Relaxed structures: LaRh6Sn4

The amount of In in LaRh6Sn4 was varied, by putting it in place of one Sn atom (6-fold site) in cells of 22 and 11 atoms. In each cell the atoms and the lattice relaxed.

LaRh6Sn4 (P-6m2), relaxed in r2SCAN+rVV10:
{"group": "P-6m2", "cell": {"a": 7.539, "c": 4.076}, "sites": [["La", "1a", 0, 0, 0], ["Rh", "3j", 0.5334, 0.0669, 0], ["Rh", "3k", 0.2029, 0.4058, 0.5], ["Sn", "1c", "1/3", "2/3", 0], ["Sn", "3k", 0.3951, 0.1976, 0.5]]}

LaRh6Sn4 (P-6m2), relaxed in HISS:
{"group": "P-6m2", "cell": {"a": 7.527, "c": 4.036}, "sites": [["La", "1a", 0, 0, 0], ["Rh", "3j", 0.5325, 0.065, 0], ["Rh", "3k", 0.2018, 0.4036, 0.5], ["Sn", "1c", "1/3", "2/3", 0], ["Sn", "3k", 0.3974, 0.1987, 0.5]]}

In substituting for Sn (6-fold site) in LaRh6Sn4 (P-6m2), 12.5% In, relaxed in r2SCAN:
{"group": "Amm2", "cell": {"a": 8.199, "b": 7.581, "c": 13.07}, "sites": [["In", "2b", 0.5, 0, 0.8016], ["La", "4c", 0.2518, 0, 0.9995], ["Rh", "2a", 0, 0, 0.202], ["Rh", "2b", 0.5, 0, 0.2037], ["Rh", "4c", 0.2502, 0, 0.534], ["Rh", "4d", 0, 0.1953, 0.3973], ["Rh", "4e", 0.5, 0.1934, 0.4005], ["Rh", "8f", 0.2467, 0.2018, 0.7326], ["Sn", "2a", 0, 0, 0.8018], ["Sn", "4c", 0.2503, 0, 0.3335], ["Sn", "4d", 0, 0.2039, 0.5976], ["Sn", "4e", 0.5, 0.2026, 0.6011]]}

In substituting for Sn (6-fold site) in LaRh6Sn4 (P-6m2), 12.5% In, relaxed in PBEsol:
{"group": "Amm2", "cell": {"a": 8.15, "b": 7.533, "c": 12.988}, "sites": [["In", "2a", 0, 0, 0.8022], ["La", "4c", 0.2481, 0, 0.9996], ["Rh", "2a", 0, 0, 0.2038], ["Rh", "2b", 0.5, 0, 0.2024], ["Rh", "4c", 0.2498, 0, 0.5342], ["Rh", "4d", 0, 0.1931, 0.4002], ["Rh", "4e", 0.5, 0.1949, 0.3972], ["Rh", "8f", 0.2531, 0.2013, 0.7326], ["Sn", "2b", 0.5, 0, 0.8025], ["Sn", "4c", 0.2497, 0, 0.3334], ["Sn", "4d", 0, 0.2033, 0.6008], ["Sn", "4e", 0.5, 0.2048, 0.5973]]}

In substituting for Sn (6-fold site) in LaRh6Sn4 (P-6m2), 12.5% In, relaxed in r2SCAN+rVV10:
{"group": "Amm2", "cell": {"a": 8.167, "b": 7.552, "c": 13.02}, "sites": [["In", "2b", 0.5, 0, 0.8016], ["La", "4c", 0.2519, 0, 0.9994], ["Rh", "2a", 0, 0, 0.2021], ["Rh", "2b", 0.5, 0, 0.2036], ["Rh", "4c", 0.2501, 0, 0.534], ["Rh", "4d", 0, 0.1953, 0.3974], ["Rh", "4e", 0.5, 0.1935, 0.4004], ["Rh", "8f", 0.2468, 0.2016, 0.7327], ["Sn", "2a", 0, 0, 0.8019], ["Sn", "4c", 0.2504, 0, 0.3335], ["Sn", "4d", 0, 0.2041, 0.5976], ["Sn", "4e", 0.5, 0.2027, 0.6011]]}

In substituting for Sn (6-fold site) in LaRh6Sn4 (P-6m2), 12.5% In, relaxed in HISS:
{"group": "Amm2", "cell": {"a": 8.081, "b": 7.547, "c": 13.006}, "sites": [["In", "2b", 0.5, 0, 0.8007], ["La", "4c", 0.2514, 0, 0], ["Rh", "2a", 0, 0, 0.2005], ["Rh", "2b", 0.5, 0, 0.2024], ["Rh", "4c", 0.2502, 0, 0.533], ["Rh", "4d", 0, 0.1967, 0.3979], ["Rh", "4e", 0.5, 0.1949, 0.4012], ["Rh", "8f", 0.2463, 0.2031, 0.7329], ["Sn", "2a", 0, 0, 0.8008], ["Sn", "4c", 0.2504, 0, 0.3333], ["Sn", "4d", 0, 0.2019, 0.5981], ["Sn", "4e", 0.5, 0.201, 0.6016]]}

In substituting for Sn (6-fold site) in LaRh6Sn4 (P-6m2), 12.5% In, relaxed in HSE06:
{"group": "Amm2", "cell": {"a": 8.123, "b": 7.57, "c": 13.047}, "sites": [["In", "2b", 0.5, 0, 0.8013], ["La", "4c", 0.2515, 0, 0.0001], ["Rh", "2a", 0, 0, 0.2009], ["Rh", "2b", 0.5, 0, 0.2027], ["Rh", "4c", 0.2503, 0, 0.5332], ["Rh", "4d", 0, 0.1963, 0.3977], ["Rh", "4e", 0.5, 0.1943, 0.4011], ["Rh", "8f", 0.2464, 0.2028, 0.7328], ["Sn", "2a", 0, 0, 0.8013], ["Sn", "4c", 0.2503, 0, 0.3333], ["Sn", "4d", 0, 0.2026, 0.5979], ["Sn", "4e", 0.5, 0.2016, 0.6015]]}

In substituting for Sn (6-fold site) in LaRh6Sn4 (P-6m2), 25% In, relaxed in r2SCAN:
11
Lattice="0 0 4.1077 7.5393 0.0352 0 -3.7391 6.5468 0" pbc="T T T"
La 7.525 0.044 0
Rh 3.742 0.437 0
Rh 2.292 3.065 0
Rh 5.293 3.123 0
Sn 0.026 4.373 0
Sn 2.256 1.304 2.054
In 5.295 1.331 2.054
Rh 0.028 2.676 2.054
Sn 3.799 3.976 2.054
Rh -1.453 5.227 2.054
Rh 1.497 5.22 2.054

In substituting for Sn (6-fold site) in LaRh6Sn4 (P-6m2), 25% In, relaxed in PBEsol:
11
Lattice="0 0 4.0834 7.4912 0.0335 0 -3.7165 6.5043 0" pbc="T T T"
La 7.478 0.041 0
Rh 3.721 0.438 0
Rh 2.278 3.043 0
Rh 5.256 3.097 0
Sn 0.024 4.345 0
Sn 2.235 1.293 2.042
In 5.268 1.317 2.042
Rh 0.026 2.662 2.042
Sn 3.773 3.956 2.042
Rh -1.441 5.191 2.042
Rh 1.482 5.184 2.042

In substituting for Sn (6-fold site) in LaRh6Sn4 (P-6m2), 25% In, relaxed in r2SCAN+rVV10:
11
Lattice="0 0 4.0917 7.5122 0.0306 0 -3.7296 6.5211 0" pbc="T T T"
La 7.493 0.042 0
Rh 3.73 0.433 0
Rh 2.281 3.051 0
Rh 5.273 3.105 0
Sn 0.024 4.354 0
Sn 2.247 1.297 2.046
In 5.274 1.323 2.046
Rh 0.026 2.662 2.046
Sn 3.783 3.957 2.046
Rh -1.448 5.204 2.046
Rh 1.49 5.198 2.046

In substituting for Sn (6-fold site) in LaRh6Sn4 (P-6m2), 25% In, relaxed in HISS:
11
Lattice="0 0 4.0525 7.5022 0.0388 0 -3.7176 6.5165 0" pbc="T T T"
La 7.5 0.04 0
Rh 3.718 0.424 0
Rh 2.269 3.06 0
Rh 5.276 3.124 0
Sn 0.024 4.356 0
Sn 2.261 1.311 2.026
In 5.259 1.334 2.026
Rh 0.033 2.652 2.026
Sn 3.78 3.942 2.026
Rh -1.459 5.213 2.026
Rh 1.504 5.201 2.026

In substituting for Sn (6-fold site) in LaRh6Sn4 (P-6m2), 25% In, relaxed in HSE06:
11
Lattice="0 0 4.0705 7.526 0.0403 0 -3.7281 6.5379 0" pbc="T T T"
La 0 0 0
Rh 3.73 0.431 0
Rh 2.28 3.069 0
Rh 5.29 3.132 0
Sn 0.024 4.372 0
Sn 2.263 1.312 2.035
In 5.285 1.334 2.035
Rh 0.032 2.666 2.035
Sn 3.793 3.962 2.035
Rh -1.462 5.229 2.035
Rh 1.506 5.217 2.035
